Relaxed surfaces of KTa6Si6N15 (P-62m)

Miller indices refer to the conventional cell with roughly a = 5.1 Å, c = 14.4 Å. A slab's termination, or an adsorbate's site, needn't be the most stable one. Unless it was free, the lattice is the bulk crystal's, which may come from another functional.

A (0001) slab (2 K, 30 N, 12 Si and 12 Ta atoms, net moment 1.7 μB), relaxed in r2SCAN:
56
Lattice="5.0978 0 0 0 8.8296 0 0 0 30.4584" pbc="T T F"
K 5.085 0 8.01
N 3.405 0 10.27
N 0.843 1.458 10.265
N 3.402 2.937 10.278
N 0.852 4.415 10.274
N 3.402 5.893 10.278
N 0.843 7.372 10.265
Si 1.701 2.95 10.81
Si 4.252 4.415 10.809
Si 1.701 5.879 10.81
Si 1.705 0 10.852
Si 4.242 1.487 10.852
Si 4.242 7.343 10.852
N 1.702 0 12.539
N 4.25 1.465 12.54
N 1.697 2.935 12.516
N 4.248 4.415 12.517
N 1.697 5.895 12.516
N 4.25 7.365 12.54
Ta 0.002 0 13.81
Ta 2.549 1.474 13.802
Ta 0.002 2.945 13.792
Ta 2.548 4.415 13.782
Ta 0.002 5.884 13.792
Ta 2.549 7.356 13.802
N 1.7 0 15.237
N 4.249 1.471 15.234
N 1.7 2.943 15.224
N 4.249 4.415 15.221
N 1.7 5.886 15.224
N 4.249 7.358 15.234
Ta 2.55 4.415 16.648
Ta 0 0 16.676
Ta 2.55 1.47 16.666
Ta 0 2.941 16.657
Ta 0 5.888 16.657
Ta 2.55 7.36 16.666
N 1.699 0 17.941
N 4.246 1.48 17.942
N 1.701 2.95 17.918
N 4.251 4.415 17.92
N 1.701 5.88 17.918
N 4.246 7.349 17.942
Si 1.704 0 19.649
Si 4.25 1.464 19.648
Si 1.693 2.928 19.606
Si 4.254 4.415 19.606
Si 1.693 5.902 19.606
Si 4.25 7.365 19.648
N 3.401 0 20.185
N 0.853 1.478 20.18
N 3.392 2.957 20.193
N 0.856 4.415 20.188
N 3.392 5.873 20.193
N 0.853 7.351 20.18
K 2.536 4.415 22.448

A (10-10) slab (3 K, 45 N, 18 Si and 18 Ta atoms, net moment 2.7 μB), relaxed in r2SCAN:
84
Lattice="5.0978 0 0 0 14.8984 0 0 0 27.3433" pbc="T T F"
N 1.59 2.736 7.582
N 1.59 12.162 7.582
Ta 0.129 1.431 7.802
Ta 0.129 13.467 7.802
N 1.56 0 7.907
N 3.325 5.079 7.991
N 3.325 9.819 7.991
Si 1.898 4.281 8.097
Si 1.898 10.617 8.097
N 4.21 2.683 9.123
N 4.21 12.216 9.123
N 4.17 0 9.159
Ta 2.501 1.442 9.206
Si 4.234 4.426 9.246
K 2.551 7.449 9.169
Si 4.234 10.473 9.246
Ta 2.501 13.456 9.206
N 0.834 4.929 9.335
N 0.834 9.97 9.335
N 1.693 0 10.713
Ta 5.069 1.427 10.681
N 1.688 2.687 10.697
N 1.688 12.211 10.697
Ta 5.069 13.472 10.681
Si 1.711 4.396 10.794
N 3.409 4.918 10.785
N 3.409 9.981 10.785
Si 1.711 10.503 10.794
N 4.259 0 12.174
Ta 2.553 1.426 12.173
N 4.266 2.679 12.182
Si 4.259 4.37 12.212
N 0.857 4.943 12.235
N 0.857 9.956 12.235
Si 4.259 10.528 12.212
N 4.266 12.219 12.182
Ta 2.553 13.472 12.173
N 1.709 0 13.672
Ta 0.004 1.425 13.672
N 1.715 2.682 13.672
Si 1.727 4.372 13.672
N 3.422 4.934 13.672
K 5.08 7.449 13.672
N 3.422 9.964 13.672
Si 1.727 10.526 13.672
N 1.715 12.216 13.672
Ta 0.004 13.474 13.672
Si 4.259 4.37 15.131
N 0.857 4.943 15.108
N 0.857 9.956 15.108
Si 4.259 10.528 15.131
N 4.259 0 15.17
Ta 2.553 1.426 15.17
N 4.266 2.679 15.161
N 4.266 12.219 15.161
Ta 2.553 13.472 15.17
Si 1.711 4.396 16.55
Si 1.711 10.503 16.55
N 1.693 0 16.63
N 1.688 2.687 16.647
N 3.409 4.918 16.558
N 3.409 9.981 16.558
N 1.688 12.211 16.647
Ta 5.069 1.427 16.662
Ta 5.069 13.472 16.662
N 0.834 4.929 18.008
N 0.834 9.97 18.008
Ta 2.501 1.442 18.137
Si 4.234 4.426 18.097
Si 4.234 10.473 18.097
Ta 2.501 13.456 18.137
N 4.17 0 18.185
N 4.21 2.683 18.22
K 2.551 7.449 18.175
N 4.21 12.216 18.22
Si 1.898 4.281 19.246
Si 1.898 10.617 19.246
N 1.56 0 19.437
N 3.325 5.079 19.352
N 3.325 9.819 19.352
Ta 0.129 1.431 19.541
Ta 0.129 13.467 19.541
N 1.59 2.736 19.761
N 1.59 12.162 19.761

A (11-22) slab (5 K, 75 N, 30 Si and 30 Ta atoms, net moment 4.4 μB), relaxed in r2SCAN with the first 56 atoms held:
140
Lattice="8.8296 0 0 0 15.7464 0 0 0 29.0487" pbc="T T F"
N 1.466 7.475 12.603
N 4.415 7.472 12.612
N 7.364 7.475 12.603
N 1.471 12.721 12.606
N 4.415 12.721 12.605
N 7.358 12.721 12.606
Ta 0 11.091 12.946
Ta 2.943 11.092 12.946
Ta 5.886 11.092 12.946
N 0 1.944 13.415
N 2.949 1.947 13.406
N 5.881 1.947 13.406
K 4.415 4.572 13.409
N 1.473 15.278 13.48
N 4.415 15.277 13.482
N 7.356 15.278 13.48
Si 0 7.736 13.6
Si 2.938 7.739 13.592
Si 5.892 7.739 13.592
Ta 0 13.801 13.873
Ta 2.943 13.8 13.873
Ta 5.886 13.8 13.873
Si 1.477 1.133 14.025
Si 4.415 1.13 14.034
Si 7.353 1.133 14.025
N 0 9.338 14.144
N 2.942 9.339 14.141
N 5.888 9.339 14.141
N 0 6.647 15.024
N 2.949 6.65 15.015
N 5.881 6.65 15.015
N 0 11.896 15.017
N 2.943 11.895 15.017
N 5.886 11.895 15.017
Ta 1.472 10.266 15.358
Ta 4.415 10.266 15.357
Ta 7.358 10.266 15.358
N 1.466 1.122 15.817
N 4.415 1.119 15.826
N 7.364 1.122 15.817
K 0 3.747 15.821
N 0 14.452 15.894
N 2.942 14.453 15.891
N 5.888 14.453 15.891
Si 1.477 6.914 16.003
Si 4.415 6.911 16.012
Si 7.353 6.914 16.003
Ta 1.472 12.974 16.284
Ta 4.415 12.975 16.285
Ta 7.358 12.974 16.284
Si 0 0.305 16.445
Si 2.938 0.308 16.437
Si 5.892 0.308 16.437
N 1.473 8.514 16.553
N 4.415 8.513 16.556
N 7.356 8.514 16.553
N 1.48 8.869 7.978
N 4.415 8.859 7.986
N 7.349 8.869 7.978
K 4.415 6.228 8.205
Si 0 9.166 8.66
Si 2.945 9.226 8.666
Si 5.885 9.226 8.666
N 0 10.948 9.24
N 2.943 10.974 9.23
N 5.886 10.974 9.23
Ta 1.467 11.835 10.214
Ta 7.362 11.835 10.214
Ta 4.415 11.851 10.223
N 0 8.295 10.302
N 2.948 8.315 10.299
N 5.882 8.315 10.299
N 0 13.409 10.376
N 2.946 13.415 10.381
N 5.884 13.415 10.381
K 0 5.091 10.629
N 0 0.277 11.093
N 2.939 0.291 11.084
N 5.891 0.291 11.084
N 1.458 2.75 11.146
N 7.372 2.75 11.146
N 4.415 2.769 11.172
Si 1.474 8.541 11.158
Si 4.415 8.544 11.166
Si 7.356 8.541 11.158
Ta 1.473 14.715 11.322
Ta 4.415 14.741 11.323
Ta 7.357 14.715 11.322
Si 0 2.051 11.59
Si 2.938 2.087 11.567
Si 5.891 2.087 11.567
N 1.472 10.276 11.632
N 4.415 10.278 11.635
N 7.358 10.276 11.632
N 1.464 5.886 17.412
N 4.415 5.887 17.393
N 7.365 5.886 17.412
N 1.473 11.054 17.448
N 4.415 11.052 17.447
N 7.356 11.054 17.448
Ta 0 9.416 17.775
Ta 2.943 9.409 17.774
Ta 5.887 9.409 17.774
N 0 0.243 18.206
N 2.951 0.252 18.21
N 5.878 0.252 18.21
N 1.477 13.589 18.322
N 4.415 13.574 18.318
N 7.353 13.589 18.322
Si 0 6.009 18.391
Si 2.971 5.867 18.481
Si 5.858 5.867 18.481
K 4.415 2.846 18.736
Ta 0 12.136 18.722
Ta 2.941 12.129 18.72
Ta 5.889 12.129 18.72
Si 1.469 15.234 18.822
Si 4.415 15.201 18.813
Si 7.361 15.234 18.822
N 2.943 7.54 19.22
N 5.886 7.54 19.22
N 0 7.542 19.251
N 0 10.218 19.872
N 2.942 10.219 19.865
N 5.888 10.219 19.865
Ta 1.484 8.64 20.136
Ta 4.415 8.618 20.112
Ta 7.345 8.64 20.136
N 1.473 15.148 20.568
N 7.357 15.148 20.568
N 4.415 15.152 20.56
N 0 12.725 21.018
N 2.948 12.725 21.011
N 5.881 12.725 21.011
Ta 1.473 11.284 21.057
Ta 4.415 11.284 21.053
Ta 7.357 11.284 21.057
Si 0 14.469 21.276
Si 2.942 14.467 21.273
Si 5.887 14.467 21.273

A (11-20) slab (5 K, 75 N, 30 Si and 30 Ta atoms, net moment 5.2 μB), relaxed in r2SCAN with the first 56 atoms held:
140
Lattice="8.8296 0 0 0 14.8984 0 0 0 28.3044" pbc="T T F"
N 1.471 0 12.028
N 4.415 0 12.028
N 7.358 0 12.028
N 1.473 2.702 12.027
N 4.415 2.702 12.03
N 7.356 2.702 12.027
Si 1.477 4.394 12.025
Si 4.415 4.394 12.034
Si 7.353 4.394 12.025
Si 1.477 10.504 12.025
Si 4.415 10.504 12.034
Si 7.353 10.504 12.025
N 1.473 12.196 12.027
N 4.415 12.196 12.03
N 7.356 12.196 12.027
Ta 0 1.432 12.878
Ta 2.943 1.431 12.878
Ta 5.886 1.431 12.878
K 0 7.449 12.878
Ta 0 13.466 12.878
Ta 2.943 13.467 12.878
Ta 5.886 13.467 12.878
N 1.466 4.964 13.724
N 4.415 4.964 13.734
N 7.364 4.964 13.724
N 1.466 9.934 13.724
N 4.415 9.934 13.734
N 7.364 9.934 13.724
N 0 0 14.577
N 2.943 0 14.577
N 5.886 0 14.577
N 0 2.702 14.579
N 2.942 2.702 14.576
N 5.888 2.702 14.576
Si 0 4.394 14.583
Si 2.938 4.394 14.574
Si 5.892 4.394 14.574
Si 0 10.504 14.583
Si 2.938 10.504 14.574
Si 5.892 10.504 14.574
N 0 12.196 14.579
N 2.942 12.196 14.576
N 5.888 12.196 14.576
Ta 1.472 1.431 15.427
Ta 4.415 1.432 15.427
Ta 7.358 1.431 15.427
K 4.415 7.449 15.427
Ta 1.472 13.467 15.427
Ta 4.415 13.466 15.427
Ta 7.358 13.467 15.427
N 0 4.964 16.283
N 2.949 4.964 16.273
N 5.881 4.964 16.273
N 0 9.934 16.283
N 2.949 9.934 16.273
N 5.881 9.934 16.273
K 0 7.449 7.828
N 4.415 5.023 8.892
N 1.462 5.08 8.896
N 7.367 5.08 8.896
N 1.462 9.819 8.896
N 7.367 9.819 8.896
N 4.415 9.876 8.892
N 0 2.703 9.527
N 2.937 2.686 9.503
N 5.892 2.686 9.503
Si 2.933 4.53 9.456
Si 5.897 4.53 9.456
Si 0 4.55 9.489
Si 0 10.348 9.489
Si 2.933 10.368 9.456
Si 5.897 10.368 9.456
N 0 12.196 9.527
N 2.937 12.213 9.503
N 5.892 12.213 9.503
N 0 0 9.7
N 2.947 0 9.716
N 5.882 0 9.716
K 4.415 7.449 10.005
Ta 1.469 1.536 10.149
Ta 4.415 1.532 10.145
Ta 7.36 1.536 10.149
Ta 1.469 13.363 10.149
Ta 4.415 13.367 10.145
Ta 7.36 13.363 10.149
N 0 4.921 11.301
N 2.946 4.907 11.279
N 5.883 4.907 11.279
N 0 9.977 11.301
N 2.946 9.991 11.279
N 5.883 9.991 11.279
N 4.415 2.685 17.149
Si 1.477 4.391 17.089
Si 4.415 4.388 17.1
Si 7.352 4.391 17.089
Si 1.477 10.507 17.089
Si 4.415 10.51 17.1
Si 7.352 10.507 17.089
N 4.415 12.213 17.149
N 1.473 0 17.154
N 4.415 0 17.153
N 7.357 0 17.154
N 1.473 2.689 17.153
N 7.356 2.689 17.153
N 1.473 12.21 17.153
N 7.356 12.21 17.153
Ta 0 1.437 18.004
Ta 2.943 1.438 18.002
Ta 5.886 1.438 18.002
K 0 7.449 18.033
Ta 0 13.461 18.004
Ta 2.943 13.46 18.002
Ta 5.886 13.46 18.002
N 1.463 4.918 18.768
N 4.415 4.902 18.772
N 7.367 4.918 18.768
N 1.463 9.98 18.768
N 4.415 9.996 18.772
N 7.367 9.98 18.768
N 0 0 19.713
N 2.942 0 19.716
N 5.888 0 19.716
Si 0 4.446 19.674
Si 2.944 4.48 19.667
Si 5.885 4.48 19.667
Si 2.944 10.419 19.667
Si 5.885 10.419 19.667
Si 0 10.452 19.674
N 0 2.735 19.966
N 2.944 2.751 19.966
N 5.886 2.751 19.966
N 2.944 12.148 19.966
N 5.886 12.148 19.966
N 0 12.164 19.966
Ta 1.475 1.392 20.497
Ta 4.415 1.406 20.485
Ta 7.355 1.392 20.497
Ta 1.475 13.506 20.497
Ta 4.415 13.493 20.485
Ta 7.355 13.506 20.497

A (10-11) slab (3 K, 45 N, 18 Si and 18 Ta atoms, net moment 3.4 μB), relaxed in r2SCAN with the first 40 atoms held:
84
Lattice="5.0978 0 0 2.5489 15.5387 0 0 0 29.6736" pbc="T T F"
N 0.846 2.667 12.022
N 3.395 7.854 12.013
N 4.248 13.03 12.018
Si 1.696 8.398 12.185
Ta 2.549 14.403 12.424
N 1.698 10.021 12.662
N 1.701 0.082 12.785
Ta 5.098 11.24 13.022
Si 1.705 1.704 13.266
N 3.405 2.251 13.428
N 5.944 7.433 13.434
N 6.797 12.612 13.428
Si 4.245 7.982 13.586
Ta 5.098 13.984 13.835
K 5.098 4.634 14.134
N 4.247 9.603 14.07
N 6.796 15.202 14.198
Ta 2.549 10.822 14.433
Si 4.245 1.285 14.682
N 0.846 1.834 14.834
N 3.405 7.016 14.84
N 4.248 12.194 14.84
Si 1.705 7.563 15.002
Ta 2.549 13.566 15.246
N 1.701 9.185 15.483
N 4.247 14.785 15.606
Ta 5.098 10.403 15.844
Si 1.696 0.87 16.083
N 5.944 6.6 16.246
N 3.395 1.413 16.255
N 6.797 11.776 16.25
Si 4.245 7.143 16.418
Ta 5.098 13.149 16.657
N 4.247 8.766 16.895
N 6.799 14.367 17.018
Ta 2.549 9.986 17.255
Si 4.254 0.45 17.499
N 0.856 0.996 17.661
N 3.395 6.179 17.667
N 4.248 11.358 17.661
N 5.876 8.935 7.927
N 4.106 11.248 8.237
Si 4.432 9.612 8.254
Ta 2.725 12.475 8.83
N 3.365 8.695 9.288
Si 1.666 9.19 9.321
N 4.112 13.84 9.363
N 6.755 10.927 9.708
Ta 2.787 15.356 9.678
N 1.648 1.059 9.898
K 4.326 5.564 9.851
Ta 5.048 12.078 10.17
Si 1.825 2.688 10.522
N 6.724 13.469 10.533
N 5.936 8.309 10.667
N 3.394 3.217 10.772
Si 4.249 8.815 10.824
Ta 5.081 14.861 11.012
N 4.226 0.538 11.236
N 4.234 10.477 11.238
Ta 2.512 11.675 11.58
Si 4.241 2.223 11.815
Si 1.694 6.628 17.849
Ta 2.514 12.713 18.099
N 1.676 8.317 18.43
N 4.236 13.912 18.438
Ta 5.074 9.529 18.673
Si 1.702 0.039 18.862
K 2.292 3.393 18.93
N 5.942 5.662 18.913
N 3.394 0.536 19.015
Si 4.397 6.227 19.142
N 6.723 10.914 19.145
Ta 5.048 12.313 19.508
N 4.195 7.82 19.798
Ta 2.766 9.059 20.003
N 6.754 13.459 19.969
N 4.107 10.557 20.315
N 0.823 0.136 20.391
Si 6.77 15.202 20.367
Ta 2.726 11.928 20.857
N 4.114 13.139 21.439
Si 4.438 14.78 21.433
N 5.89 15.427 21.765

A (10-11) slab (5 K, 75 N, 30 Si and 30 Ta atoms, net moment 6.4 μB), relaxed in r2SCAN with the first 40 atoms held:
140
Lattice="5.0978 0 0 2.5489 15.5387 0 0 0 38.1394" pbc="T T F"
N 5.944 6.6 16.246
N 3.395 1.413 16.255
N 6.797 11.776 16.25
Si 4.245 7.143 16.418
Ta 5.098 13.149 16.657
N 4.247 8.766 16.895
N 6.799 14.367 17.018
Ta 2.549 9.986 17.255
Si 4.254 0.45 17.499
N 0.856 0.996 17.661
N 3.395 6.179 17.667
N 4.248 11.358 17.661
Si 1.696 6.728 17.819
Ta 2.549 12.73 18.068
N 1.698 8.349 18.303
K 2.549 3.379 18.367
N 4.247 13.948 18.431
Ta 5.098 9.567 18.666
Si 1.696 0.03 18.915
N 3.395 0.58 19.066
N 5.954 5.762 19.073
N 6.797 10.939 19.073
Si 4.254 6.309 19.235
Ta 5.098 12.312 19.479
N 4.25 7.931 19.716
N 6.796 13.531 19.839
Ta 2.549 9.148 20.076
Si 6.794 15.154 20.316
N 0.846 0.159 20.488
N 3.395 5.346 20.479
N 4.248 10.521 20.483
Si 1.696 5.889 20.651
Ta 2.549 11.894 20.89
N 1.698 7.512 21.128
N 4.25 13.112 21.251
Ta 5.098 8.731 21.488
Si 4.254 14.734 21.732
N 0.846 4.924 21.9
N 1.699 10.103 21.894
N 5.954 15.281 21.894
N 5.844 8.901 7.962
N 4.077 11.227 8.231
Si 4.404 9.591 8.281
Ta 2.701 12.472 8.806
N 3.339 8.677 9.325
Si 1.64 9.177 9.348
N 4.08 13.854 9.327
Ta 2.763 15.378 9.647
N 6.733 10.923 9.695
K 4.226 5.575 9.836
N 1.595 1.109 9.913
Ta 5.027 12.086 10.145
N 6.694 13.481 10.491
Si 1.765 2.717 10.6
N 5.916 8.296 10.705
N 3.335 3.243 10.871
Si 4.229 8.81 10.858
Ta 5.047 14.874 10.979
N 4.193 0.555 11.209
N 4.216 10.483 11.222
Ta 2.495 11.686 11.556
Si 4.201 2.206 11.854
N 4.221 13.044 11.997
N 0.792 2.653 12.132
N 3.385 7.868 12.08
Si 1.683 8.391 12.222
Ta 2.506 14.423 12.367
N 1.692 10.045 12.639
N 1.674 0.079 12.744
Ta 5.081 11.261 12.986
Si 1.689 1.707 13.301
N 6.786 12.63 13.387
N 3.387 2.187 13.474
N 5.935 7.445 13.473
Si 4.244 7.993 13.625
Ta 5.082 13.996 13.799
K 5.02 4.622 14.085
N 4.245 9.627 14.064
N 6.793 15.194 14.165
Ta 2.538 10.837 14.409
Si 4.239 1.269 14.692
N 4.244 12.203 14.821
N 0.837 1.8 14.86
N 3.4 7.025 14.859
Si 1.703 7.565 15.019
Ta 2.541 13.574 15.222
N 1.705 9.197 15.477
N 4.25 14.779 15.594
Ta 5.098 10.411 15.834
Si 1.698 0.861 16.092
Si 4.248 5.477 22.044
Ta 5.096 11.468 22.311
N 4.25 7.102 22.545
N 6.8 12.675 22.663
K 5.067 2.074 22.837
Ta 2.54 8.306 22.922
Si 6.792 14.305 23.13
N 3.394 4.549 23.284
N 4.242 9.677 23.323
N 3.39 14.849 23.278
Si 1.696 5.07 23.459
Ta 2.538 11.042 23.737
N 1.697 6.689 23.98
N 4.243 12.259 24.079
Ta 5.081 7.886 24.344
Si 4.248 13.907 24.522
N 0.823 4.163 24.666
N 5.941 14.415 24.672
N 1.686 9.25 24.758
Si 4.226 4.644 24.856
Ta 5.078 10.619 25.158
N 4.22 6.275 25.401
N 6.791 11.828 25.505
Ta 2.503 7.459 25.781
Si 6.783 13.483 25.922
N 3.342 3.709 26.027
N 4.218 8.838 26.147
N 3.386 14.006 26.067
Si 1.651 4.121 26.276
Ta 2.493 10.191 26.59
N 1.639 5.789 26.927
N 4.215 11.393 26.921
Ta 5.041 7.008 27.169
N 0.78 3.125 27.287
Si 4.228 13.067 27.29
N 5.919 13.574 27.439
Si 4.315 3.651 27.549
N 1.593 8.401 27.649
K 1.982 0.829 27.897
Ta 5.024 9.794 28
N 4.147 5.259 28.238
N 6.73 10.951 28.448
Ta 2.748 6.506 28.497
N 4.072 8.029 28.816
Si 6.74 12.701 28.8
N 3.341 13.19 28.821
Ta 2.7 9.41 29.343
N 4.078 10.649 29.912
Si 4.405 12.288 29.868
N 5.851 12.96 30.189

A (20-21) slab (5 K, 75 N, 30 Si and 30 Ta atoms, net moment 6.3 μB), relaxed in r2SCAN with the first 53 atoms held:
140
Lattice="5.0978 0 0 2.5489 30.122 0 0 0 27.1996" pbc="T T F"
Si 4.254 24.481 11.497
Ta 5.098 15.29 11.623
N 4.25 26.155 11.745
N 1.698 16.548 11.811
Ta 2.549 27.411 11.931
N 0.846 8.748 12.147
Si 1.696 18.221 12.063
N 3.395 18.786 12.136
N 4.248 28.828 12.141
Si 4.245 9.313 12.22
Ta 5.098 0.122 12.351
N 1.701 1.379 12.537
N 4.247 10.986 12.472
Ta 2.549 12.243 12.659
Si 1.705 3.052 12.785
N 3.405 3.616 12.869
N 4.248 13.659 12.869
N 3.395 23.703 12.864
Si 6.794 24.265 12.958
Ta 2.549 15.075 13.079
K 5.098 6.075 13.233
N 6.796 25.939 13.203
N 4.247 16.332 13.264
Ta 5.098 27.197 13.387
Si 4.245 18.006 13.508
N 3.405 8.533 13.597
N 5.944 18.569 13.602
N 6.797 28.612 13.597
Si 1.705 9.097 13.681
Ta 5.098 30.028 13.807
N 1.701 10.77 13.929
N 4.247 1.163 13.995
Ta 5.098 12.027 14.115
Si 4.245 2.836 14.246
N 0.846 3.401 14.319
N 1.699 13.443 14.325
N 5.944 23.485 14.331
Si 4.245 24.051 14.404
Ta 5.098 14.86 14.535
N 1.701 16.116 14.721
N 4.247 25.724 14.655
Ta 2.549 26.981 14.843
N 0.846 8.318 15.048
Si 1.705 17.79 14.969
Si 4.245 8.88 15.142
N 3.405 18.354 15.052
N 4.248 28.397 15.053
Ta 2.549 29.812 15.263
N 1.698 0.948 15.447
N 4.247 10.554 15.386
K 5.098 20.812 15.417
Ta 2.549 11.812 15.571
Si 1.696 2.622 15.692
N 1.591 11.588 7.914
N 3.332 9.212 7.959
Si 1.893 9.971 8.17
Ta 5.246 12.863 8.328
N 1.57 14.266 8.647
N 5.893 24.235 8.644
N 4.121 26.559 8.643
N 1.602 16.999 8.698
Ta 5.229 15.693 8.756
K 3.917 6.473 8.862
Si 4.441 24.937 8.86
Ta 2.737 27.851 9.073
N 0.817 9.182 9.304
Si 4.228 9.714 9.294
N 4.207 11.448 9.443
Si 1.899 18.474 9.39
N 3.325 19.277 9.389
N 4.127 29.267 9.406
Ta 0.238 0.686 9.504
N 1.638 1.955 9.565
Ta 2.503 12.654 9.719
N 4.178 14.09 9.896
Si 1.792 3.655 9.975
N 3.365 24.171 10.006
Si 6.768 24.694 9.992
N 3.365 4.206 10.139
Ta 2.512 15.508 10.144
N 4.215 16.752 10.236
N 6.774 26.442 10.16
Ta 5.066 27.632 10.462
Si 4.224 18.473 10.564
N 6.735 29.055 10.623
N 3.405 8.987 10.732
N 5.927 18.948 10.698
Si 1.706 9.491 10.816
K 2.452 21.503 10.789
Ta 2.537 0.379 10.894
N 4.226 1.616 10.943
N 1.69 11.201 10.999
Ta 5.074 12.455 11.179
Si 4.226 3.361 11.292
N 1.697 13.866 11.424
N 5.96 23.976 11.441
N 0.818 3.825 11.492
N 3.399 3.146 15.755
N 4.245 13.231 15.767
N 3.38 23.316 15.76
Si 6.776 23.793 15.901
Ta 2.522 14.643 16.015
N 4.237 15.88 16.188
N 6.772 25.514 16.221
Ta 5.067 26.755 16.321
Si 4.253 17.588 16.387
N 3.375 8.14 16.498
N 5.946 18.104 16.451
Si 1.676 8.635 16.619
N 6.737 28.175 16.558
Ta 5.067 29.602 16.743
N 4.223 0.698 17.015
N 1.664 10.346 16.953
Ta 5.059 11.587 17.052
N 5.877 22.979 17.065
Si 4.45 23.776 17.074
Si 4.225 2.437 17.189
N 0.829 2.938 17.203
N 1.627 13.003 17.298
Ta 5.051 14.447 17.473
K 2.364 5.459 17.669
N 1.656 15.655 17.748
Ta 2.683 26.565 17.712
N 0.802 7.806 17.81
Si 4.462 8.607 17.8
N 4.159 25.259 17.757
N 4.125 27.987 17.818
Si 1.677 17.43 17.918
N 3.377 17.887 17.884
Ta 2.686 29.378 18.128
Si 1.902 2.11 18.32
Ta 2.685 11.407 18.437
N 3.32 2.902 18.535
N 4.146 10.078 18.496
N 4.114 12.833 18.539
N 1.611 0.498 18.561
Ta 2.7 14.262 18.865
Si 4.445 17.139 19.033
N 4.141 15.507 19.262
N 5.896 17.827 19.276

A (11-21) slab (5 K, 75 N, 30 Si and 30 Ta atoms, net moment 2.9 μB), relaxed in r2SCAN with the first 56 atoms held:
140
Lattice="8.8296 0 0 4.4148 15.1148 0 0 0 28.3662" pbc="T T F"
N 1.466 3.89 11.967
N 4.415 3.889 11.976
N 7.364 3.89 11.967
N 4.415 13.969 11.97
N 7.358 13.969 11.97
N 10.301 13.969 11.97
N 2.942 1.517 12.425
N 5.888 1.517 12.425
N 8.83 1.517 12.428
Ta 5.886 12.415 12.566
Ta 8.83 12.414 12.566
Ta 11.773 12.415 12.566
Si 2.938 3.185 12.708
Si 5.892 3.185 12.708
Si 8.83 3.184 12.717
N 4.415 8.788 12.814
N 7.364 8.79 12.805
N 10.296 8.79 12.805
Ta 1.472 0.121 13.049
Ta 4.415 0.122 13.049
Ta 7.358 0.121 13.049
Si 2.938 9.208 13.739
Si 5.892 9.208 13.739
Si 8.83 9.207 13.747
N 5.888 10.875 14.026
N 8.83 10.875 14.029
N 11.771 10.875 14.026
K 4.415 6.053 14.064
N 2.949 3.461 14.479
N 5.881 3.461 14.479
N 8.83 3.459 14.488
N 5.886 13.539 14.483
N 8.83 13.539 14.482
N 11.773 13.539 14.483
N 1.473 1.088 14.937
N 4.415 1.087 14.94
N 7.356 1.088 14.937
Ta 4.415 11.984 15.078
Ta 7.358 11.985 15.079
Ta 10.301 11.985 15.079
Si 1.477 2.756 15.22
Si 4.415 2.754 15.229
Si 7.353 2.756 15.22
N 2.949 8.36 15.317
N 5.881 8.36 15.317
N 8.83 8.358 15.327
Ta 4.415 14.807 15.561
Ta 7.358 14.806 15.561
Ta 10.301 14.806 15.561
Si 4.415 8.777 16.26
Si 7.353 8.778 16.251
Si 10.306 8.778 16.251
N 4.415 10.445 16.541
N 7.356 10.446 16.538
N 10.303 10.446 16.538
K 8.83 5.623 16.576
N 4.415 9.174 8.031
N 7.356 9.24 8.012
N 10.303 9.24 8.012
K 4.415 6.226 8.103
Si 2.957 9.69 8.639
Si 5.872 9.69 8.639
Si 8.83 9.708 8.633
N 5.886 11.518 8.841
N 8.83 11.53 8.836
N 11.773 11.518 8.841
N 2.952 4.14 9.577
N 5.877 4.14 9.577
N 8.83 4.11 9.595
Ta 7.356 12.573 9.649
Ta 10.303 12.573 9.649
N 5.884 14.104 9.639
N 8.83 14.111 9.637
N 11.775 14.104 9.639
Ta 4.415 12.557 9.656
N 1.476 1.713 9.957
N 4.415 1.724 9.977
N 7.354 1.713 9.957
Si 1.481 3.574 10.131
Si 7.349 3.574 10.131
Si 4.415 3.593 10.166
Ta 2.946 0.473 10.402
Ta 5.884 0.473 10.402
Ta 8.83 0.47 10.396
N 2.938 9.2 10.413
N 5.892 9.2 10.413
N 8.83 9.211 10.412
K 8.83 6.436 10.9
Si 4.415 9.566 11.207
Si 7.354 9.6 11.213
Si 10.306 9.6 11.213
N 4.415 11.376 11.387
N 7.358 11.392 11.382
N 10.301 11.392 11.382
N 1.466 2.991 16.981
N 4.415 2.989 16.987
N 7.364 2.991 16.981
N 4.415 13.096 17.017
N 7.357 13.096 17.018
N 10.303 13.096 17.018
N 2.941 0.623 17.481
N 5.888 0.623 17.481
N 8.83 0.615 17.474
Ta 5.886 11.524 17.596
Ta 8.83 11.526 17.603
Ta 11.773 11.524 17.596
Si 2.942 2.316 17.699
Si 5.887 2.316 17.699
Si 8.83 2.301 17.705
N 4.415 7.975 17.784
N 7.369 7.975 17.793
N 10.29 7.975 17.793
Ta 5.888 14.362 18.105
Ta 8.83 14.36 18.109
Ta 11.771 14.362 18.105
Si 8.83 8.26 18.746
Si 2.965 8.124 18.864
Si 5.864 8.124 18.864
N 2.948 9.902 19.309
N 5.882 9.902 19.309
N 8.83 9.909 19.345
N 2.953 2.544 19.444
N 5.876 2.544 19.444
N 8.83 2.529 19.438
N 8.83 12.65 19.543
N 5.885 12.652 19.532
N 11.774 12.652 19.532
K 4.415 5.243 19.726
Ta 4.415 11.102 20.033
Ta 7.339 11.128 20.054
Ta 10.321 11.128 20.054
N 1.47 0.206 20.245
N 7.359 0.206 20.245
Si 4.415 1.917 20.248
Si 1.47 1.96 20.249
Si 7.36 1.96 20.249
N 4.415 0.18 20.263
Ta 4.415 13.906 20.54
Ta 7.346 13.881 20.553
Ta 10.313 13.881 20.553
